Relaxed point defects in Sc2ZrHf2Ge3 (Cmcm)

Each is one defect in a periodic cell, named by the atoms that it adds and removes. Nearby atoms may have rearranged, and its site needn't be the most stable one. Unless it was free, the lattice is the bulk crystal's, which may come from another functional.

One Sc vacancy (Ge18Hf12Sc11Zr6), relaxed in r2SCAN:
47
Lattice="0 -7.924 5.6271 -6.9062 -11.886 0 6.9062 -11.886 0" pbc="T T T"
Sc 2.268 -19.771 0
Sc 2.347 -11.886 0
Sc 2.268 -4.001 0
Sc -2.291 -19.812 0.051
Zr 0.008 -21.819 1.425
Ge -0.024 -18.915 1.442
Ge -4.19 -18.29 1.443
Ge 4.201 -18.263 1.402
Hf -1.743 -16.832 1.427
Hf 1.717 -16.824 1.401
Ge -2.72 -14.314 1.362
Ge 2.715 -14.31 1.402
Zr 0.005 -13.925 1.392
Hf -5.189 -12.866 1.393
Hf 5.191 -12.859 1.402
Ge 0.018 -11 1.365
Ge -4.195 -10.333 1.364
Ge 4.218 -10.326 1.448
Hf -1.72 -8.903 1.384
Hf 1.741 -8.917 1.425
Zr 0.002 -6.003 1.4
Ge -0.005 -3.075 1.402
Sc -2.287 -11.891 2.6
Sc 2.289 -19.809 2.814
Sc -4.614 -15.848 2.814
Sc 4.617 -15.848 2.814
Sc 2.289 -11.887 2.814
Sc -2.287 -19.805 3.027
Ge -0.005 -28.621 4.225
Zr 0.002 -25.693 4.227
Hf -1.72 -22.793 4.243
Hf 1.741 -22.779 4.202
Ge 4.218 -21.37 4.179
Hf -5.189 -18.83 4.234
Hf 5.191 -18.837 4.226
Zr 0.005 -17.771 4.235
Ge 2.715 -17.386 4.225
Hf -1.743 -14.864 4.2
Hf 1.717 -14.872 4.226
Ge -4.19 -13.406 4.184
Ge 4.201 -13.433 4.225
Ge -0.024 -12.781 4.185
Zr 0.008 -9.877 4.202
Ge -4.195 -21.363 4.263
Ge 0.018 -20.696 4.263
Ge -2.72 -17.382 4.265
Sc -2.291 -11.884 5.576

One Hf vacancy (Ge18Hf11Sc12Zr6), relaxed in r2SCAN:
47
Lattice="0 -7.924 5.6271 -6.9062 -11.886 0 6.9062 -11.886 0" pbc="T T T"
Sc -2.243 -19.773 0.013
Sc 2.284 -11.949 0.013
Hf -5.202 -12.854 1.349
Zr -0.007 -21.815 1.401
Ge 0.045 -18.842 1.423
Ge -4.187 -18.266 1.409
Ge 4.26 -18.303 1.405
Hf -1.702 -16.79 1.405
Ge 2.666 -14.385 1.424
Ge -2.741 -14.286 1.411
Zr -0.015 -13.971 1.406
Hf 5.157 -12.873 1.405
Ge 0.005 -11.012 1.406
Ge -4.207 -10.313 1.395
Ge 4.192 -10.341 1.408
Hf -1.712 -8.917 1.416
Zr 0.017 -5.992 1.418
Ge -0.031 -3.081 1.398
Hf 1.728 -8.908 1.464
Sc -2.269 -19.787 2.82
Sc 2.306 -19.721 2.83
Sc -4.625 -15.862 2.808
Sc 4.547 -15.906 2.83
Sc -2.281 -11.87 2.806
Sc 2.284 -11.922 2.817
Ge -4.202 -13.425 4.095
Ge 0.003 -28.62 4.207
Zr -0.006 -25.674 4.192
Hf -1.705 -22.803 4.208
Hf 1.696 -22.797 4.182
Ge 4.197 -21.354 4.205
Ge -4.206 -21.349 4.214
Ge 0.005 -20.69 4.221
Hf -5.182 -18.819 4.231
Hf 5.193 -18.835 4.236
Zr 0.008 -17.744 4.239
Ge -2.714 -17.381 4.241
Hf -1.709 -14.876 4.213
Hf 1.698 -14.887 4.246
Ge 4.193 -13.437 4.221
Ge -0.012 -12.774 4.237
Zr -0.01 -9.863 4.23
Ge 2.718 -17.396 4.361
Sc 2.288 -27.639 5.62
Sc 4.531 -23.814 5.618
Sc -2.289 -19.819 5.621
Sc 2.296 -11.883 5.62

One Zr vacancy (Ge18Hf12Sc12Zr5), relaxed in r2SCAN:
47
Lattice="0 -7.924 5.6271 -6.9062 -11.886 0 6.9062 -11.886 0" pbc="T T T"
Sc -2.352 -11.86 0.011
Sc 2.352 -11.86 0.011
Zr 0 -6.022 1.348
Ge 0 -18.847 1.41
Ge -4.177 -18.29 1.399
Ge 4.177 -18.29 1.399
Hf -1.731 -16.811 1.421
Hf 1.731 -16.811 1.421
Ge -2.721 -14.293 1.405
Ge 2.721 -14.293 1.405
Hf -5.252 -12.847 1.405
Hf 5.252 -12.847 1.405
Ge 0 -11.006 1.403
Ge -4.302 -10.335 1.423
Ge 4.302 -10.335 1.423
Hf -1.746 -8.925 1.399
Hf 1.746 -8.925 1.399
Ge 0 -3.113 1.412
Zr 0 -13.907 1.461
Sc -2.212 -19.833 2.832
Sc 2.212 -19.833 2.832
Sc -4.599 -15.848 2.809
Sc 4.599 -15.848 2.809
Sc -2.329 -11.876 2.816
Sc 2.329 -11.876 2.816
Ge 0 -28.626 4.111
Zr 0 -25.695 4.223
Hf -1.68 -22.799 4.23
Hf 1.68 -22.799 4.23
Ge -4.19 -21.354 4.22
Ge 4.19 -21.354 4.22
Hf -5.214 -18.853 4.197
Hf 5.214 -18.853 4.197
Zr 0 -17.756 4.239
Ge -2.715 -17.388 4.207
Ge 2.715 -17.388 4.207
Hf -1.736 -14.871 4.231
Hf 1.736 -14.871 4.231
Ge -4.208 -13.434 4.24
Ge 4.208 -13.434 4.24
Ge 0 -12.786 4.211
Zr 0 -9.856 4.194
Ge 0 -20.677 4.345
Sc -2.212 -27.776 5.621
Sc 2.212 -27.776 5.621
Sc -2.284 -11.885 5.621
Sc 2.284 -11.885 5.621

One Ge vacancy (Ge17Hf12Sc12Zr6, net moment 1.6 μB), relaxed in r2SCAN:
47
Lattice="0 -7.924 5.6271 -6.9062 -11.886 0 6.9062 -11.886 0" pbc="T T T"
Sc -4.556 -7.886 0.001
Sc -2.297 -4.024 0.001
Zr 0.002 -21.837 1.416
Ge 0.017 -18.931 1.408
Ge -4.233 -18.261 1.406
Hf -1.737 -16.842 1.39
Hf 1.655 -16.789 1.412
Ge -2.706 -14.307 1.389
Ge 2.722 -14.315 1.409
Zr 0.005 -13.895 1.389
Hf -5.184 -12.868 1.405
Hf 5.18 -12.87 1.416
Ge -0.023 -10.966 1.405
Ge -4.195 -10.324 1.403
Ge 4.193 -10.342 1.419
Hf 1.723 -8.901 1.399
Hf -1.729 -8.798 1.412
Zr -0.101 -6.059 1.412
Ge -0.018 -3.09 1.404
Sc -2.302 -19.805 2.81
Sc 2.352 -19.776 2.813
Sc -4.629 -15.864 2.816
Sc 4.613 -15.904 2.817
Sc -2.282 -11.864 2.818
Sc 2.28 -11.88 2.813
Hf -1.69 -14.887 4.126
Ge 0.006 -28.629 4.238
Zr 0.001 -25.705 4.211
Hf -1.721 -22.792 4.219
Hf 1.726 -22.79 4.211
Ge -4.198 -21.351 4.22
Ge 4.207 -21.354 4.241
Ge 0.007 -20.696 4.199
Hf -5.17 -18.83 4.23
Zr 0.006 -17.788 4.213
Ge -2.699 -17.382 4.216
Ge 2.721 -17.395 4.218
Hf 1.731 -14.87 4.214
Ge -4.187 -13.432 4.218
Ge 4.201 -13.431 4.203
Ge -0.004 -12.785 4.222
Zr 0.007 -9.861 4.232
Hf 5.219 -18.85 4.305
Sc -2.29 -27.716 5.623
Sc -2.291 -19.799 5.623
Sc 2.277 -19.817 5.623
Sc 2.283 -11.889 5.623
